Relaxed structures from a DFT study of interstitial N in GaN (P63mc)

They can include metastable forms, forms that only their symmetry keeps from distorting, and reference structures, such as a clean host or a free molecule. Many lattices were held, and may come from another functional. Learned potentials proposed many of the starting structures, and made any amorphous part.

A supercell with the defect (78 Ga and 79 N atoms, charge +1, net moment 2 μB), relaxed in HSE06:
157
Lattice="11.1438 -2.7574 5.1846 -1.592 -8.2721 10.3692 6.3679 -5.5148 -10.3692" pbc="T T T"
N 7.977 -6.443 -8.418
Ga 6.414 -7.411 -7.78
Ga 5.05 -4.752 -7.74
N 6.368 -7.354 -5.828
N 9.554 -7.354 -5.827
N 12.732 -7.354 -5.849
N 4.777 -4.595 -5.848
Ga 6.371 -9.192 -5.183
Ga 9.553 -9.189 -5.184
Ga 4.773 -6.443 -5.177
Ga 7.958 -6.435 -5.19
Ga 11.139 -6.431 -5.188
N 3.179 -3.677 -3.256
N 15.967 -9.266 -3.246
N 6.365 -9.19 -3.23
N 9.543 -9.19 -3.227
N 12.724 -9.174 -3.222
N 4.761 -6.43 -3.233
N 7.915 -6.427 -3.239
N 11.042 -6.422 -3.232
N 6.356 -3.671 -3.233
Ga 4.778 -10.111 -2.597
Ga 7.952 -10.114 -2.591
Ga 11.123 -10.132 -2.59
Ga 14.328 -10.097 -2.586
Ga 6.343 -7.355 -2.591
Ga 9.469 -7.355 -2.588
Ga 4.765 -4.592 -2.599
Ga 7.943 -4.594 -2.598
Ga 12.448 -7.446 -2.461
N 6.395 -12.874 -0.642
N 4.772 -10.118 -0.637
N 7.956 -10.111 -0.637
N 11.137 -10.111 -0.638
N 14.322 -10.099 -0.638
N 3.183 -7.364 -0.63
N 6.357 -7.358 -0.638
N 9.533 -7.352 -0.634
N 12.686 -7.372 -0.569
N 4.773 -4.6 -0.647
N 7.952 -4.602 -0.648
N 11.145 -4.598 -0.638
N 3.191 -1.847 -0.645
Ga 4.808 -11.959 -0.024
Ga 7.976 -11.947 -0.001
Ga 11.143 -11.949 -0.004
Ga 14.333 -11.943 -0.009
Ga 6.365 -9.194 0.001
Ga 9.544 -9.191 0.004
Ga 12.726 -9.216 0.037
Ga 4.772 -6.435 -0.002
Ga 7.942 -6.435 0.005
Ga 11.102 -6.421 0.041
Ga 14.311 -6.424 -0.029
Ga 3.187 -3.682 -0.003
Ga 6.364 -3.683 -0.011
Ga 9.542 -3.684 -0.021
Ga 1.606 -0.926 -0.007
N 9.553 -14.704 1.944
N 4.868 -11.954 1.939
N 11.149 -11.942 1.948
N 14.339 -11.942 1.944
N 6.37 -3.686 1.943
N 9.555 -3.704 1.926
N 7.999 -11.944 1.952
N 3.172 -9.194 1.965
N 6.36 -9.194 1.956
N 9.548 -9.188 1.957
N 12.731 -9.201 1.975
N 1.596 -6.439 1.954
N 4.782 -6.431 1.953
N 7.954 -6.436 1.957
N 11.135 -6.436 1.976
N 3.193 -3.682 1.952
Ga 6.354 -1.852 2.549
Ga 6.444 -12.878 2.592
Ga 9.573 -12.87 2.593
Ga 12.744 -12.843 2.552
Ga 4.778 -10.119 2.601
Ga 7.959 -10.108 2.592
Ga 11.134 -10.108 2.6
Ga 14.324 -10.112 2.602
Ga 6.368 -7.356 2.594
Ga 9.542 -7.354 2.601
Ga 12.737 -7.355 2.587
Ga 3.201 -7.33 2.594
Ga 1.607 -4.605 2.593
Ga 4.782 -4.596 2.593
Ga 7.96 -4.598 2.586
Ga 11.144 -4.602 2.601
Ga 3.197 -1.848 2.589
N 14.415 -15.675 4.441
N 6.371 -12.868 4.545
N 12.736 -12.861 4.522
N 4.771 -10.108 4.55
N 7.956 -10.11 4.546
N 6.368 -7.35 4.547
N 12.744 -7.361 4.54
N 3.19 -7.346 4.547
N 1.596 -4.593 4.546
N 7.962 -4.587 4.547
N 11.161 -4.612 4.547
N 9.555 -12.869 4.552
N 1.586 -10.058 4.615
N 11.139 -10.11 4.551
N 9.548 -7.35 4.551
N 4.783 -4.588 4.55
Ga 12.803 -14.743 4.843
Ga 14.327 -11.958 5.186
Ga 4.784 -11.94 5.193
Ga 7.96 -11.944 5.188
Ga 11.139 -11.945 5.182
Ga 3.205 -9.17 5.22
Ga 6.369 -9.187 5.185
Ga 9.544 -9.187 5.182
Ga 12.736 -9.194 5.182
Ga 1.596 -6.428 5.186
Ga 4.782 -6.427 5.184
Ga 7.958 -6.429 5.185
Ga 11.153 -6.449 5.177
Ga 6.373 -3.668 5.183
Ga 9.574 -3.697 5.162
N 13.171 -14.957 6.764
N 7.941 -11.939 7.14
N 11.085 -11.871 7.138
N 6.359 -9.185 7.139
N 9.521 -9.16 7.134
N 11.16 -6.466 7.13
N 1.599 -6.434 7.137
N 4.775 -6.436 7.137
N 7.948 -6.412 7.138
N 3.187 -9.187 7.158
N 12.271 -14.438 7.48
Ga 9.524 -12.852 7.782
Ga 1.591 -10.114 7.77
Ga 4.776 -10.108 7.784
Ga 7.946 -10.101 7.776
Ga 11.107 -10.04 7.774
Ga 3.184 -7.351 7.782
Ga 0.013 -7.348 7.778
Ga 6.367 -7.349 7.777
Ga 9.54 -7.33 7.769
Ga 12.676 -12.573 7.908
N 4.78 -10.113 9.736
N 7.962 -10.108 9.732
N 11.144 -10.097 9.726
N 3.191 -7.354 9.73
N 6.371 -7.35 9.733
N 9.554 -7.338 9.72
Ga 11.112 -11.921 10.406
Ga 3.183 -9.192 10.358
Ga 6.369 -9.189 10.365
Ga 9.557 -9.173 10.351
N 11.136 -11.944 12.341
N 6.38 -9.194 12.333
N 9.578 -9.181 12.296
Ga 8.01 -10.139 12.876
